Relaxed structures: P63/mmc WS2(0001) on P-3m1 CaMg2N2(0001)

9 cells of WS2(0001) on 7 of CaMg2N2(0001), with [1-210] along [5-4-10]; the film is strained by −1.9% and −1.9% in the plane and +1.5% along its normal. The learned potential PET-MAD placed the film on the substrate, for up to three pairs of terminations. DFT then relaxed up to 6 Å on each side of the interface, with the rest of the substrate held and the rest of the film rigid, and the same atoms of each slab alone.

The interface (21 Ca, 42 Mg, 42 N, 72 S and 36 W atoms), relaxed in r2SCAN+rVV10:
213
Lattice="-1.7616 9.1534 0 -7.0463 -6.1023 0 0 0 56" pbc="T T F"
Mg -7.046 -2.032 7.506
Mg -3.523 -2.032 7.506
Mg -5.285 1.019 7.506
Mg -1.761 1.019 7.506
Mg -7.046 4.07 7.506
Mg -3.523 4.07 7.506
Mg -1.761 7.121 7.506
N -7.046 -4.067 8.098
N -5.284 -1.016 8.098
N -1.761 -1.016 8.098
N -7.046 2.035 8.098
N -3.522 2.035 8.098
N -5.284 5.086 8.098
N -1.761 5.086 8.098
Ca -5.278 -3.047 9.699
Ca -7.04 0.004 9.699
Ca -3.516 0.004 9.699
Ca -8.801 3.055 9.699
Ca -5.278 3.055 9.699
Ca -1.755 3.055 9.699
Ca -3.516 6.106 9.699
N -7.045 -2.035 11.325
N -3.522 -2.034 11.325
N -5.284 1.017 11.325
N -1.761 1.017 11.325
N -7.045 4.068 11.325
N -3.522 4.068 11.325
N -1.761 7.119 11.325
Mg -7.046 -4.068 11.87
Mg -5.284 -1.017 11.87
Mg -1.761 -1.017 11.87
Mg -7.046 2.034 11.87
Mg -3.522 2.034 11.87
Mg -5.284 5.085 11.87
Mg -1.761 5.085 11.87
Mg -7.046 -2.034 13.559
Mg -3.523 -2.034 13.559
Mg -5.285 1.017 13.559
Mg -1.762 1.017 13.559
Mg -7.046 4.068 13.559
Mg -3.523 4.068 13.559
Mg -1.762 7.119 13.559
N -7.046 -4.068 14.118
N -5.285 -1.017 14.118
N -1.762 -1.017 14.118
N -7.046 2.034 14.118
N -3.523 2.034 14.118
N -5.285 5.085 14.118
N -1.762 5.085 14.118
Ca -5.285 -3.051 15.734
Ca -7.046 0 15.734
Ca -3.523 0 15.734
Ca 0 0 15.734
Ca -5.285 3.051 15.734
Ca -1.762 3.051 15.734
Ca -3.523 6.102 15.734
N -7.046 -2.034 17.351
N -3.523 -2.034 17.351
N -5.285 1.017 17.351
N -1.762 1.017 17.351
N -7.046 4.068 17.351
N -3.523 4.068 17.351
N -1.762 7.119 17.351
Mg -7.046 -4.068 17.909
Mg -5.285 -1.017 17.909
Mg -1.762 -1.017 17.909
Mg -7.046 2.034 17.909
Mg -3.523 2.034 17.909
Mg -5.285 5.085 17.909
Mg -1.762 5.085 17.909
Mg -7.046 -2.034 19.604
Mg -3.523 -2.035 19.603
Mg -5.284 1.017 19.602
Mg -1.761 1.016 19.604
Mg -7.046 4.068 19.604
Mg -3.522 4.068 19.603
Mg -1.761 7.12 19.603
N -7.046 -4.068 20.158
N -5.285 -1.017 20.156
N -1.762 -1.018 20.158
N -7.045 2.034 20.156
N -3.523 2.034 20.157
N -5.283 5.085 20.159
N -1.762 5.086 20.158
Ca -5.286 -3.05 21.774
Ca -7.044 0.004 21.772
Ca -3.526 -0.002 21.772
Ca -5.282 3.047 21.772
Ca -1.761 3.05 21.775
Ca -8.806 3.051 21.775
Ca -3.522 6.102 21.772
N -7.046 -2.033 23.332
N -3.531 -2.041 23.337
N -5.283 1.016 23.325
N -1.761 1.015 23.334
N -7.045 4.066 23.333
N -3.513 4.064 23.339
N -1.763 7.13 23.337
Mg -7.047 -4.068 23.972
Mg -5.297 -1.013 23.971
Mg -1.767 -1.015 23.971
Mg -7.034 2.041 23.972
Mg -3.52 2.018 23.972
Mg -5.285 5.077 23.968
Mg -1.754 5.092 23.97
S -5.243 -3.796 26.66
S -2.878 -1.76 26.667
S -5.822 -0.757 26.662
S -0.538 0.269 26.658
S -3.473 1.295 26.661
S -6.425 2.304 26.661
S -1.131 3.312 26.659
S -4.076 4.344 26.668
S -1.719 6.356 26.666
W -7.004 0.601 28.249
W -6.417 -2.446 28.257
W -4.059 -0.408 28.25
W -1.715 1.622 28.258
W -4.658 2.646 28.251
W -7.589 3.662 28.257
W -2.311 4.669 28.262
W -5.241 5.7 28.262
W -2.883 7.722 28.261
S -5.241 -3.796 29.845
S -2.887 -1.76 29.846
S -5.823 -0.748 29.835
S -0.54 0.267 29.845
S -3.481 1.289 29.837
S -6.417 2.299 29.837
S -1.132 3.317 29.845
S -4.073 4.337 29.847
S -1.714 6.363 29.845
S -6.417 -2.444 32.971
S -4.068 -0.41 32.971
S -7.004 0.607 32.971
S -1.72 1.624 32.971
S -4.656 2.641 32.971
S -7.592 3.658 32.971
S -2.307 4.675 32.971
S -5.243 5.692 32.971
S -2.894 7.726 32.971
W -5.242 -3.8 34.553
W -2.893 -1.765 34.553
W -5.829 -0.748 34.553
W -0.544 0.269 34.553
W -3.48 1.286 34.553
W -6.416 2.303 34.553
W -1.131 3.32 34.553
W -4.067 4.337 34.553
W -1.719 6.371 34.553
S -6.417 -2.444 36.135
S -4.068 -0.41 36.135
S -7.004 0.607 36.135
S -1.72 1.624 36.135
S -4.655 2.642 36.135
S -7.591 3.659 36.135
S -2.307 4.676 36.135
S -5.243 5.693 36.135
S -2.894 7.727 36.135
S -5.241 -3.799 39.274
S -2.893 -1.765 39.274
S -5.828 -0.748 39.274
S -0.544 0.269 39.274
S -3.48 1.286 39.274
S -6.416 2.303 39.274
S -1.131 3.32 39.274
S -4.067 4.337 39.274
S -1.718 6.371 39.274
W -6.417 -2.444 40.855
W -4.068 -0.41 40.855
W -7.004 0.607 40.855
W -1.719 1.624 40.855
W -4.655 2.641 40.855
W -7.591 3.658 40.855
W -2.306 4.675 40.855
W -5.242 5.692 40.855
W -2.893 7.726 40.855
S -5.242 -3.799 42.436
S -2.893 -1.765 42.436
S -5.829 -0.748 42.436
S -0.544 0.269 42.436
S -3.48 1.286 42.436
S -6.416 2.303 42.436
S -1.131 3.32 42.436
S -4.067 4.337 42.436
S -1.718 6.372 42.436
S -6.419 -2.447 45.492
S -4.07 -0.413 45.492
S -7.006 0.604 45.492
S -1.721 1.621 45.492
S -4.657 2.638 45.492
S -7.593 3.655 45.492
S -2.308 4.672 45.492
S -5.244 5.689 45.492
S -2.896 7.723 45.492
W -5.243 -3.803 47.073
W -2.894 -1.769 47.073
W -5.83 -0.752 47.073
W -0.545 0.265 47.073
W -3.481 1.282 47.073
W -6.417 2.299 47.073
W -1.132 3.316 47.073
W -4.068 4.333 47.073
W -1.72 6.367 47.073
S -6.417 -2.446 48.655
S -4.069 -0.412 48.655
S -7.004 0.605 48.655
S -1.72 1.622 48.655
S -4.656 2.639 48.655
S -7.592 3.656 48.655
S -2.307 4.673 48.655
S -5.243 5.69 48.655
S -2.894 7.724 48.655

The strained slab of P63/mmc WS2(0001) alone (72 S and 36 W atoms), relaxed in r2SCAN+rVV10:
108
Lattice="-1.7616 9.1534 0 -7.0463 -6.1023 0 0 0 35.84" pbc="T T F"
S -5.236 -3.807 6.968
S -2.887 -1.773 6.968
S -5.823 -0.756 6.968
S -0.539 0.261 6.968
S -3.475 1.278 6.968
S -6.41 2.295 6.968
S -1.126 3.312 6.968
S -4.062 4.329 6.968
S -1.713 6.363 6.968
W -6.412 -2.452 8.549
W -4.063 -0.417 8.549
W -6.999 0.599 8.549
W -1.714 1.617 8.549
W -4.65 2.634 8.549
W -7.586 3.651 8.549
W -2.301 4.668 8.549
W -5.237 5.685 8.549
W -2.888 7.719 8.549
S -5.239 -3.807 10.13
S -2.89 -1.772 10.13
S -5.826 -0.755 10.13
S -0.541 0.262 10.13
S -3.477 1.279 10.13
S -6.413 2.296 10.13
S -1.128 3.313 10.13
S -4.064 4.33 10.13
S -1.716 6.364 10.13
S -6.41 -2.451 13.189
S -4.061 -0.417 13.189
S -6.997 0.6 13.189
S -1.713 1.617 13.189
S -4.649 2.634 13.189
S -7.585 3.651 13.189
S -2.3 4.668 13.189
S -5.236 5.685 13.189
S -2.887 7.72 13.189
W -5.235 -3.807 14.771
W -2.886 -1.772 14.771
W -5.822 -0.755 14.771
W -0.537 0.262 14.771
W -3.473 1.279 14.771
W -6.409 2.296 14.771
W -1.124 3.313 14.771
W -4.06 4.33 14.771
W -1.712 6.364 14.771
S -6.41 -2.451 16.353
S -4.061 -0.417 16.353
S -6.997 0.6 16.353
S -1.712 1.618 16.353
S -4.648 2.635 16.353
S -7.584 3.652 16.353
S -2.3 4.669 16.353
S -5.236 5.686 16.353
S -2.887 7.72 16.353
S -5.234 -3.806 19.491
S -2.886 -1.772 19.491
S -5.822 -0.755 19.491
S -0.537 0.262 19.491
S -3.473 1.279 19.491
S -6.409 2.296 19.491
S -1.124 3.313 19.491
S -4.06 4.33 19.491
S -1.711 6.364 19.491
W -6.41 -2.451 21.073
W -4.061 -0.417 21.073
W -6.997 0.6 21.073
W -1.712 1.617 21.073
W -4.648 2.634 21.073
W -7.584 3.651 21.073
W -2.299 4.668 21.073
W -5.235 5.685 21.073
W -2.886 7.719 21.073
S -5.235 -3.806 22.654
S -2.886 -1.772 22.654
S -5.822 -0.755 22.654
S -0.537 0.262 22.654
S -3.473 1.279 22.654
S -6.409 2.296 22.654
S -1.124 3.313 22.654
S -4.06 4.33 22.654
S -1.712 6.365 22.654
S -6.412 -2.454 25.709
S -4.063 -0.42 25.709
S -6.999 0.597 25.709
S -1.714 1.614 25.709
S -4.65 2.631 25.709
S -7.586 3.648 25.709
S -2.301 4.665 25.709
S -5.237 5.682 25.709
S -2.889 7.716 25.709
W -5.236 -3.81 27.291
W -2.887 -1.776 27.291
W -5.823 -0.759 27.291
W -0.538 0.258 27.291
W -3.474 1.275 27.291
W -6.41 2.292 27.291
W -1.125 3.309 27.291
W -4.061 4.326 27.291
W -1.713 6.36 27.291
S -6.41 -2.453 28.872
S -4.061 -0.419 28.872
S -6.997 0.598 28.872
S -1.713 1.615 28.872
S -4.649 2.632 28.872
S -7.585 3.649 28.872
S -2.3 4.666 28.872
S -5.236 5.683 28.872
S -2.887 7.717 28.872
